Relaxed structures from a DFT study of the Σ3 (441)/(225)[1-10] asymmetric tilt grain boundary in CsCl-type RhAl

They can include metastable forms and reference structures, such as a clean host or a free molecule. Learned potentials proposed many of the starting structures, and made any amorphous part.

One form of the boundary (49 Al and 49 Rh atoms), relaxed in r2SCAN:
98
Lattice="4.2123 0 0 2.1061 12.0989 0 2.1061 -0.5219 26.2503" pbc="T T T"
Rh 0 0 0
Al 4.212 10.659 0.242
Rh 2.106 9.193 0.481
Al 4.212 7.744 0.695
Rh 2.106 6.243 1.007
Al 4.212 4.729 1.329
Rh 2.106 3.272 1.598
Al 4.212 1.817 1.863
Rh 2.106 0.37 2.083
Al 6.318 11.022 2.356
Rh 4.212 9.551 2.538
Al 2.106 8.098 2.816
Rh 4.212 6.657 2.966
Al 2.106 5.133 3.361
Rh 4.212 3.629 3.636
Rh 4.212 0.734 4.14
Al 2.106 2.165 4.286
Al 4.212 11.389 4.51
Rh 6.318 9.923 4.605
Al 4.212 8.469 4.902
Al 4.212 5.656 5.113
Rh 2.106 7.053 5.088
Rh 2.106 4.182 5.72
Al 6.318 11.652 6.407
Rh 4.212 2.073 6.645
Rh 4.212 7.163 7.137
Al 4.212 4.496 7.205
Al 4.212 9.771 7.306
Rh 2.106 0.201 7.67
Al 2.106 2.757 7.871
Al 2.106 7.953 8.228
Rh 2.106 5.375 8.314
Rh 6.318 10.5 8.691
Al 4.212 0.984 8.936
Rh 4.212 3.502 9.361
Al 4.212 6.152 9.498
Rh 4.212 8.703 9.697
Al 4.212 11.275 9.961
Rh 2.106 1.724 10.308
Al 2.106 4.297 10.558
Rh 2.106 6.886 10.794
Al 6.318 9.436 10.989
Rh 4.212 -0.087 11.324
Al 4.212 2.446 11.631
Rh 4.212 5.039 11.857
Al 4.212 7.623 12.045
Rh 4.212 10.182 12.3
Al 2.106 0.648 12.618
Rh 2.106 3.214 12.902
Al 2.106 5.788 13.125
Rh 6.318 8.363 13.348
Al 6.318 10.929 13.633
Rh 4.212 1.395 13.95
Al 4.212 3.954 14.205
Rh 4.212 6.538 14.393
Al 4.212 9.131 14.62
Rh 4.212 11.664 14.926
Al 2.106 2.141 15.261
Rh 6.318 4.691 15.456
Al 6.318 7.28 15.692
Rh 6.318 9.853 15.943
Al 4.212 0.302 16.289
Rh 4.212 2.874 16.554
Al 4.212 5.425 16.752
Rh 4.212 8.075 16.889
Al 4.212 10.593 17.314
Rh 2.106 1.077 17.56
Rh 6.318 6.202 17.936
Al 6.318 3.624 18.022
Al 6.318 8.82 18.379
Rh 6.318 11.376 18.58
Al 4.212 1.806 18.945
Al 4.212 7.081 19.046
Rh 4.212 4.414 19.113
Rh 4.212 9.504 19.605
Al 2.106 -0.075 19.843
Rh 6.318 7.395 20.53
Al 4.212 5.921 21.137
Rh 6.318 4.524 21.163
Al 4.212 3.108 21.348
Rh 2.106 1.654 21.646
Al 4.212 0.188 21.74
Al 6.318 9.412 21.964
Rh 4.212 10.843 22.11
Rh 4.212 7.948 22.614
Al 6.318 6.444 22.89
Rh 4.212 4.92 23.284
Al 6.318 3.479 23.434
Rh 4.212 2.026 23.712
Al 2.106 0.555 23.894
Rh 6.318 11.207 24.167
Al 4.212 9.76 24.387
Rh 6.318 8.305 24.653
Al 4.212 6.848 24.922
Rh 6.318 5.334 25.243
Al 4.212 3.833 25.555
Rh 6.318 2.384 25.769
Al 4.212 0.918 26.008

One form of the boundary (94 Al and 94 Rh atoms), relaxed in r2SCAN:
188
Lattice="8.4246 0 0.0009 2.1061 12.0989 0.0046 2.1081 -5.1624 25.2482" pbc="T T T"
Rh 0 0 0
Rh 4.212 0 0
Al 4.213 10.633 0.249
Al 8.424 10.637 0.267
Rh 2.101 9.163 0.524
Rh 6.324 9.163 0.522
Al 4.213 7.691 0.788
Al 8.424 7.7 0.798
Rh 2.106 6.232 1.025
Rh 6.319 6.236 1.026
Al 4.215 4.772 1.308
Al 8.422 4.763 1.3
Rh 2.107 3.31 1.538
Rh 6.318 3.307 1.534
Al 4.213 1.847 1.809
Al 8.424 1.846 1.809
Rh 2.106 0.366 2.04
Rh 6.319 0.377 2.074
Al 6.318 10.999 2.351
Al 10.531 10.999 2.353
Rh 4.212 9.53 2.557
Rh 8.425 9.545 2.574
Al 2.107 8.054 2.888
Al 6.318 8.057 2.888
Rh 4.213 6.603 3.099
Rh 8.425 6.583 3.083
Al 2.11 5.172 3.383
Al 6.315 5.179 3.385
Rh 4.224 3.673 3.599
Rh 8.413 3.667 3.596
Al 2.106 2.216 3.87
Al 6.319 2.192 3.945
Rh 4.226 0.755 4.101
Rh 8.412 0.75 4.101
Al 2.107 -0.741 4.41
Al 6.319 -0.66 4.524
Rh 6.367 9.935 4.623
Rh 10.485 9.929 4.625
Al 8.428 8.424 4.85
Al 4.209 8.5 4.913
Rh 2.11 6.974 5.155
Rh 6.316 6.995 5.158
Rh 2.103 4.064 5.592
Rh 6.322 4.056 5.604
Al 4.208 5.462 5.684
Al 8.429 5.479 5.665
Al 4.257 2.589 6.003
Al 8.381 2.589 6.003
Rh 2.107 1.197 6.129
Al 4.127 -0.332 6.363
Al 8.513 -0.333 6.366
Rh 4.213 10.305 6.677
Rh 4.215 7.443 7.081
Rh 8.423 7.489 7.078
Al 8.428 10.008 7.152
Rh 6.321 0.467 7.503
Al 2.105 3.074 7.823
Al 6.323 3.063 7.815
Rh 2.107 5.608 7.98
Rh 6.322 5.603 7.987
Al 6.285 8.255 8.05
Al 10.567 8.256 8.046
Rh 4.243 -1.366 8.567
Rh 8.401 -1.367 8.572
Al 4.151 1.211 8.684
Al 8.489 1.209 8.69
Rh 4.216 3.742 9.025
Rh 8.425 3.742 9.028
Al 4.214 6.318 9.234
Al 8.427 6.312 9.232
Rh 4.213 8.955 9.524
Al 2.109 -0.596 9.621
Rh 8.428 8.915 9.563
Al 6.322 -0.603 9.774
Rh 2.108 1.943 10.062
Rh 6.32 1.964 10.058
Al 2.108 4.559 10.264
Al 6.321 4.564 10.269
Rh 6.318 7.116 10.553
Rh 10.536 7.113 10.55
Al 6.315 9.669 10.814
Al 10.539 9.664 10.826
Rh 4.209 0.162 11.083
Rh 8.432 0.156 11.093
Al 4.213 2.728 11.319
Al 8.429 2.726 11.319
Rh 4.215 5.295 11.596
Rh 8.426 5.294 11.598
Al 4.212 7.874 11.811
Al 8.43 7.854 11.842
Rh 2.108 -1.654 12.104
Rh 6.321 -1.665 12.117
Al 2.107 0.895 12.382
Al 6.322 0.892 12.379
Rh 2.108 3.473 12.625
Rh 6.321 3.473 12.625
Al 6.32 6.053 12.871
Al 10.534 6.051 12.868
Rh 6.321 8.61 13.133
Rh 10.533 8.6 13.146
Al 4.212 -0.909 13.408
Al 8.43 -0.928 13.439
Rh 4.215 1.652 13.652
Rh 8.426 1.651 13.654
Al 4.213 4.22 13.931
Al 8.429 4.217 13.931
Rh 4.21 6.789 14.157
Rh 8.432 6.784 14.167
Al 2.103 -2.718 14.423
Al 6.327 -2.723 14.435
Rh 2.105 -0.167 14.7
Rh 6.324 -0.17 14.697
Al 6.321 2.382 14.98
Al 10.533 2.387 14.985
Rh 6.321 4.982 15.192
Rh 10.534 5.003 15.187
Al 6.32 7.549 15.476
Al 10.533 7.542 15.629
Rh 4.214 -1.97 15.687
Rh 8.428 -2.009 15.726
Al 4.215 0.633 16.018
Al 8.427 0.628 16.016
Rh 4.217 3.203 16.222
Rh 8.426 3.203 16.225
Al 4.153 5.737 16.559
Al 8.491 5.734 16.566
Rh 4.241 8.313 16.678
Rh 8.399 8.312 16.683
Al 2.075 -1.311 17.204
Al 6.357 -1.309 17.2
Rh 6.32 1.343 17.263
Rh 10.535 1.337 17.27
Al 6.319 3.883 17.435
Al 10.537 3.871 17.426
Rh 6.321 6.479 17.747
Al 4.214 -3.063 18.098
Rh 4.219 -0.543 18.172
Rh 8.426 -0.497 18.168
Rh 8.429 -3.36 18.573
Al 4.129 7.279 18.884
Al 8.515 7.278 18.887
Rh 10.535 5.749 19.121
Al 4.261 4.356 19.247
Al 8.385 4.356 19.247
Al 4.212 1.467 19.585
Al 8.434 1.483 19.566
Rh 6.32 2.89 19.646
Rh 10.539 2.882 19.658
Rh 6.326 -0.049 20.092
Rh 10.532 -0.028 20.094
Al 8.432 -1.554 20.337
Al 4.213 -1.478 20.4
Rh 2.157 -2.983 20.625
Rh 6.275 -2.989 20.627
Al 6.322 7.605 20.726
Al 10.534 7.686 20.84
Rh 4.23 6.196 21.148
Rh 8.415 6.191 21.149
Al 6.323 4.754 21.305
Al 10.535 4.73 21.38
Rh 4.228 3.278 21.654
Rh 8.418 3.273 21.651
Al 6.326 1.767 21.864
Al 10.532 1.773 21.867
Rh 8.429 0.342 22.151
Rh 4.217 0.363 22.167
Al 6.323 -1.111 22.362
Al 10.534 -1.108 22.362
Rh 4.217 -2.599 22.676
Rh 8.429 -2.584 22.693
Al 2.11 -4.053 22.897
Al 6.323 -4.054 22.899
Rh 6.323 6.569 23.176
Rh 10.535 6.58 23.21
Al 4.217 5.1 23.441
Al 8.429 5.099 23.441
Rh 6.324 3.638 23.716
Rh 10.535 3.636 23.712
Al 4.22 2.183 23.95
Al 8.426 2.174 23.942
Rh 6.323 0.709 24.224
Rh 10.536 0.713 24.224
Al 4.217 -0.754 24.452
Al 8.429 -0.746 24.461
Rh 6.318 -2.218 24.728
Rh 10.541 -2.218 24.726
Al 4.217 -3.691 24.983
Al 8.429 -3.687 25.001

One form of the boundary (48 Al and 48 Rh atoms), relaxed in r2SCAN:
96
Lattice="4.2123 0 0 2.1061 12.0989 -0.0014 2.1061 -2.755 25.8674" pbc="T T T"
Rh 0 0 0
Al 4.212 10.636 0.266
Rh 2.106 9.178 0.487
Al 4.212 7.721 0.771
Rh 2.106 6.242 1.009
Al 4.212 4.785 1.299
Rh 2.106 3.299 1.56
Al 4.212 1.808 1.849
Rh 2.106 0.356 2.069
Al 6.318 10.984 2.369
Rh 4.212 9.546 2.581
Al 2.106 8.122 2.802
Rh 4.212 6.617 3.036
Al 2.106 5.159 3.36
Rh 4.212 3.683 3.589
Al 2.106 2.168 3.899
Rh 4.212 0.692 4.126
Al 4.212 11.331 4.565
Rh 6.318 9.9 4.675
Rh 2.106 7.071 5
Al 4.212 5.638 5.407
Al 4.212 8.559 5.534
Rh 2.106 4.118 5.66
Al 4.212 2.558 5.785
Rh 2.106 1.136 6.171
Al 6.318 11.341 6.944
Al 2.106 6.111 7.193
Rh 6.318 8.668 7.277
Rh 4.212 1.589 7.953
Al 4.212 4.193 7.969
Rh 4.212 6.788 8.323
Al 4.212 9.447 8.404
Rh 2.106 -0.178 8.76
Al 2.106 2.409 8.928
Rh 2.106 4.952 9.342
Al 6.318 7.603 9.569
Rh 6.318 10.131 9.799
Al 4.212 0.542 10.124
Rh 4.212 3.177 10.372
Al 4.212 5.745 10.598
Rh 4.212 8.325 10.869
Al 4.212 10.883 11.058
Rh 2.106 1.347 11.396
Al 2.106 3.906 11.644
Rh 6.318 6.5 11.9
Al 6.318 9.079 12.13
Rh 4.212 -0.481 12.426
Al 4.212 2.088 12.679
Rh 4.212 4.67 12.934
Al 4.212 7.253 13.188
Rh 4.212 9.822 13.441
Al 2.106 0.262 13.737
Rh 2.106 2.841 13.967
Al 6.318 5.435 14.223
Rh 6.318 7.994 14.471
Al 4.212 -1.542 14.809
Rh 4.212 1.016 14.998
Al 4.212 3.596 15.269
Rh 4.212 6.163 15.495
Al 4.212 8.799 15.744
Rh 2.106 -0.79 16.068
Al 2.106 1.738 16.298
Rh 6.318 4.388 16.525
Al 6.318 6.932 16.939
Rh 6.318 9.519 17.107
Al 4.212 -0.106 17.463
Rh 4.212 2.553 17.544
Al 4.212 5.148 17.898
Rh 4.212 7.752 17.915
Rh 2.106 0.673 18.59
Al 6.318 3.23 18.674
Al 2.106 -2 18.924
Rh 6.318 8.205 19.696
Al 4.212 6.783 20.083
Rh 6.318 5.223 20.207
Al 4.212 0.782 20.333
Al 4.212 3.703 20.46
Rh 6.318 2.27 20.867
Rh 2.106 -0.559 21.192
Al 4.212 -1.99 21.302
Rh 4.212 8.649 21.741
Al 6.318 7.173 21.968
Rh 4.212 5.657 22.278
Al 6.318 4.182 22.507
Rh 4.212 2.724 22.831
Al 6.318 1.219 23.065
Rh 4.212 -0.205 23.286
Al 2.106 -1.643 23.498
Rh 6.318 8.985 23.798
Al 4.212 7.533 24.018
Rh 6.318 6.042 24.307
Al 4.212 4.556 24.568
Rh 6.318 3.099 24.858
Al 4.212 1.62 25.096
Rh 6.318 0.163 25.38
Al 4.212 -1.295 25.601

One form of the boundary (49 Al and 49 Rh atoms), relaxed in r2SCAN:
98
Lattice="4.2123 0 0 2.1061 12.0989 0 0 0.9148 26.2767" pbc="T T T"
Al 2.106 0 0
Rh 2.106 10.64 0.278
Al 4.212 9.173 0.535
Rh 2.106 7.708 0.809
Al 4.212 6.23 1.038
Rh 2.106 4.758 1.254
Al 4.212 3.289 1.52
Rh 2.106 1.828 1.792
Al 4.212 0.372 2.106
Rh 4.212 11.017 2.32
Al 2.106 9.53 2.662
Rh 4.212 8.089 2.876
Al 2.106 6.629 3.113
Rh 4.212 5.109 3.28
Al 2.106 3.649 3.613
Rh 4.212 2.209 3.835
Al 2.106 0.723 4.225
Rh 2.106 11.38 4.424
Al 4.212 10.008 4.587
Al 4.212 6.843 5.113
Rh 2.106 8.46 5.115
Rh 2.106 5.497 5.274
Rh 2.106 2.581 5.88
Al 4.212 4.094 6.04
Al 4.212 1.185 6.108
Rh 4.212 11.568 6.708
Al 4.212 8.927 6.855
Al 2.106 6.981 7.506
Rh 2.106 4.499 7.72
Rh 2.106 9.58 7.974
Rh 4.212 2.542 8.334
Al 2.106 12.068 8.299
Al 4.212 5.243 8.74
Rh 4.212 7.765 9.017
Al 4.212 10.356 9.217
Rh 2.106 0.756 9.505
Al 2.106 3.271 9.745
Rh 2.106 5.982 10.099
Al 2.106 8.505 10.275
Rh 2.106 11.046 10.578
Al 4.212 1.547 10.733
Rh 4.212 4.099 11.052
Al 4.212 6.688 11.341
Rh 4.212 9.257 11.614
Al 4.212 11.824 11.825
Rh 2.106 2.27 12.088
Al 2.106 4.845 12.336
Rh 2.106 7.436 12.643
Al 2.106 9.991 12.909
Rh 0 0.457 13.138
Al 4.212 3.023 13.367
Rh 4.212 5.578 13.634
Al 4.212 8.169 13.941
Rh 4.212 10.744 14.189
Al 2.106 1.19 14.452
Rh 2.106 3.757 14.663
Al 2.106 6.326 14.936
Rh 2.106 8.914 15.224
Al 2.106 11.467 15.544
Rh 4.212 1.968 15.699
Al 4.212 4.509 16.002
Rh 4.212 7.032 16.178
Al 4.212 9.742 16.532
Rh 4.212 12.258 16.771
Al 2.106 2.658 17.06
Rh 2.106 5.249 17.26
Al 2.106 7.77 17.537
Rh 2.106 10.472 17.942
Al 4.212 0.945 17.978
Rh 4.212 3.434 18.303
Rh 4.212 8.515 18.557
Al 4.212 6.032 18.771
Al 2.106 4.086 19.422
Rh 2.106 1.446 19.569
Al 2.106 8.919 20.236
Al 2.106 11.829 20.169
Rh 4.212 10.433 20.397
Rh 4.212 7.517 21.002
Rh 4.212 4.554 21.162
Al 2.106 6.171 21.164
Al 2.106 3.006 21.689
Rh 4.212 1.634 21.852
Al 4.212 12.291 22.051
Rh 2.106 10.805 22.441
Al 4.212 9.365 22.664
Rh 2.106 7.905 22.997
Al 4.212 6.385 23.163
Rh 2.106 4.924 23.4
Al 4.212 3.484 23.615
Rh 2.106 1.996 23.957
Al 2.106 12.641 24.171
Rh 4.212 11.186 24.485
Al 2.106 9.725 24.757
Rh 4.212 8.256 25.022
Al 2.106 6.784 25.238
Rh 4.212 5.305 25.467
Al 2.106 3.841 25.741
Rh 4.212 2.373 25.999
